Relaxed surfaces of CuHgAgSnSe4 (I-4)

Miller indices refer to the conventional cell with roughly a = 6.0 Å, c = 11.6 Å. A slab's termination, or an adsorbate's site, needn't be the most stable one. Unless it was free, the lattice is the bulk crystal's, which may come from another functional.

A (101) slab (3 Ag, 3 Cu, 3 Hg, 12 Se and 3 Sn atoms), relaxed in r2SCAN+rVV10 with the first 10 atoms held:
24
Lattice="5.9907 0 0 -2.9954 6.5082 0 0 0 29.8005" pbc="T T F"
Ag 2.995 2.565 11.963
Se 1.349 0.585 12.519
Hg 0 5.13 13.293
Se 4.399 3.141 14.117
Sn 0 1.186 14.623
Se 1.646 5.628 15.344
Cu 2.995 3.751 15.952
Se 1.591 1.899 16.512
Ag 0 6.316 17.282
Se -1.646 4.336 17.837
Se 1.482 3.436 7.338
Hg 2.649 1.556 8.643
Se -1.654 5.795 8.644
Sn 0.022 3.985 9.281
Se 4.769 1.865 10.145
Cu -2.886 6.394 10.562
Se 1.579 4.667 11.245
Hg 0.076 2.479 18.6
Se 4.466 0.385 19.388
Sn 3.024 4.921 19.968
Se 1.807 2.736 20.689
Cu 2.683 0.413 20.84
Ag -0.015 4.156 21.58
Se -1.829 5.745 22.123

A (101) slab (6 Ag, 6 Cu, 6 Hg, 24 Se and 6 Sn atoms), relaxed in r2SCAN+rVV10 with the first 22 atoms held:
48
Lattice="7.1644 0 0 -2.155 10.884 0 0 0 30.3556" pbc="T T F"
Se 3.565 3.203 11.748
Se -1.095 8.645 11.748
Ag 1.078 2.801 12.519
Ag 3.582 8.243 12.519
Se -0.033 5.125 13.074
Se 2.472 10.567 13.074
Hg 4.66 4.45 13.848
Hg 0 9.892 13.848
Se 1.014 1.285 14.672
Se 3.518 6.727 14.672
Sn 5.737 0.657 15.178
Sn 1.078 6.099 15.178
Se 4.424 2.746 15.899
Se -0.235 8.188 15.899
Cu 2.155 2.306 16.507
Cu 4.66 7.748 16.507
Se 1.06 4.355 17.067
Se 3.565 9.797 17.067
Ag 5.737 3.954 17.837
Ag 1.078 9.396 17.837
Se 2.122 0.836 18.392
Se 4.627 6.278 18.392
Se 2.333 4.23 7.749
Se 5.091 9.551 7.671
Ag 3.17 1.986 8.304
Hg 3.378 8.392 9.021
Se 5.922 5.699 9.125
Hg 0.203 3.506 9.196
Se 1.471 10.685 9.308
Sn -1.001 10.349 9.834
Sn 3.609 4.932 9.885
Se -0.287 1.481 10.667
Se 2.161 6.942 10.666
Cu 4.507 1.098 11.12
Cu -0.232 6.509 11.128
Hg 2.291 5.451 19.298
Hg 4.758 10.875 19.287
Se 5.744 2.329 19.872
Se 0.916 7.743 19.868
Sn 3.279 1.87 20.5
Sn 5.692 7.048 20.614
Cu -0.289 3.875 21.222
Se 4.234 9.126 21.24
Cu 1.749 9.364 21.269
Se 2.022 3.924 21.381
Ag -0.86 10.261 22.021
Se 5.623 5.403 22.432
Se 3.505 0.357 22.554

A (001) slab (6 Ag, 6 Cu, 6 Hg, 24 Se and 6 Sn atoms), relaxed in r2SCAN+rVV10 with the first 28 atoms held:
48
Lattice="8.4722 0 0 0 8.4722 0 0 0 31.7337" pbc="T T F"
Se 4.275 1.947 11.591
Se 8.433 2.289 11.591
Se 0.039 6.183 11.591
Se 4.197 6.525 11.591
Hg 0 0 12.978
Cu 4.236 0 12.978
Cu 0 4.236 12.978
Hg 4.236 4.236 12.978
Se 2.289 0.039 14.364
Se 1.947 4.197 14.364
Se 6.525 4.275 14.364
Se 6.183 8.433 14.364
Sn 2.118 2.118 15.867
Ag 6.354 2.118 15.867
Ag 2.118 6.354 15.867
Sn 6.354 6.354 15.867
Se 0.039 1.947 17.369
Se 4.197 2.289 17.369
Se 4.275 6.183 17.369
Se 8.433 6.525 17.369
Cu 0 0 18.756
Hg 4.236 0 18.756
Hg 0 4.236 18.756
Cu 4.236 4.236 18.756
Se 6.525 0.039 20.142
Se 6.183 4.197 20.142
Se 2.289 4.275 20.142
Se 1.947 8.433 20.142
Hg 4.236 0 5.479
Se 6.261 0.32 8.39
Se 2.212 8.152 8.39
Cu 0 0 8.585
Se 3.061 4.112 8.682
Se 5.411 4.36 8.682
Ag 2.057 1.694 10.073
Sn 6.274 2.224 10.07
Sn 2.198 6.248 10.07
Ag 6.416 6.778 10.073
Sn 6.451 2.086 21.636
Sn 2.021 6.386 21.636
Ag 1.998 2.161 21.743
Ag 6.474 6.311 21.743
Se 4.346 1.789 23.151
Cu 0 4.236 23.207
Se 4.126 6.683 23.151
Se 8.356 2.003 23.308
Hg 4.236 4.236 23.311
Se 0.117 6.47 23.308

A (213) slab (5 Ag, 5 Cu, 5 Hg, 20 Se and 5 Sn atoms), relaxed in r2SCAN+rVV10 with the first 15 atoms held:
40
Lattice="7.1644 0 0 2.5047 13.1595 0 0 0 25.2786" pbc="T T F"
Se 2.269 0.157 10.746
Sn 6.087 11.114 10.93
Se 6.069 2.101 11.164
Cu 0 0 11.48
Se 2.472 4.395 11.599
Ag 3.582 2.045 12.03
Se 6.023 6.506 12.413
Hg 7.164 4.091 12.58
Se 2.269 8.339 12.945
Sn 3.582 6.136 13.13
Se 6.069 10.283 13.363
Cu 7.164 8.182 13.68
Se 2.472 12.577 13.798
Ag 3.582 10.227 14.23
Se 3.518 1.529 14.612
Se 5.011 1.521 7.187
Se 1.32 3.542 7.911
Hg 2.785 1.522 8.589
Se 4.765 5.355 8.56
Se 1.391 7.145 8.648
Ag 8.266 12.863 8.671
Sn 6.094 3.231 8.813
Cu 2.484 5.179 9.277
Se 5.059 9.448 9.341
Ag 6.27 7.128 9.808
Hg 2.714 8.603 10.234
Se 8.615 11.225 10.462
Hg 7.244 12.162 14.925
Se 6.997 3.387 15.182
Cu 4.683 3.383 15.289
Sn 1.086 1.109 15.417
Se 3.657 5.449 15.642
Ag 1.073 5.515 15.824
Se 7.258 7.84 16.055
Hg 4.697 7.829 16.383
Se 3.365 9.921 16.895
Cu 4.685 11.798 17.444
Se 7.01 11.719 17.468
Se 0.796 0.43 17.791
Sn 8.11 9.389 18.11

A (123) slab (5 Ag, 5 Cu, 5 Hg, 20 Se and 5 Sn atoms), relaxed in r2SCAN+rVV10 with the first 15 atoms held:
40
Lattice="7.1644 0 0 -2.5047 13.1595 0 0 0 25.0119" pbc="T T F"
Cu 2.155 1.774 10.499
Se 3.296 3.858 10.755
Ag 3.233 12.888 11.049
Se -0.114 2.006 11.214
Hg -0.35 10.842 11.599
Se 3.25 0.115 11.827
Sn 3.233 8.797 12.149
Se 4.343 11.071 12.6
Cu -0.35 6.752 12.699
Se 0.792 8.836 12.955
Ag 3.233 4.706 13.248
Se 4.545 6.984 13.413
Hg -0.35 2.661 13.798
Se 0.746 5.092 14.026
Sn 3.233 0.615 14.348
Sn -1.287 12.18 7.24
Se 5.867 3.333 7.442
Hg 4.552 1.108 7.908
Se 2.018 1.362 8.137
Se 3.486 12.173 8.498
Cu 2.114 10.381 8.882
Se -0.185 10.422 8.966
Ag -1.393 8.237 9.363
Se 3.195 8.398 9.553
Sn 5.769 3.803 9.866
Hg 2.213 6.015 9.937
Se -0.375 6.124 10.371
Se 4.349 2.91 14.79
Se 0.73 0.527 15.044
Cu 4.101 11.523 14.962
Ag 0.489 9.883 15.424
Se 1.939 12.047 15.75
Hg 4.257 7.918 16.159
Se -1.837 10.223 16.425
Sn 0.593 5.819 16.521
Ag 1.235 2.31 16.689
Cu 3.784 4.178 16.658
Se 1.675 8.068 16.893
Se 5.332 5.799 17.353
Se 1.906 4.241 18.053
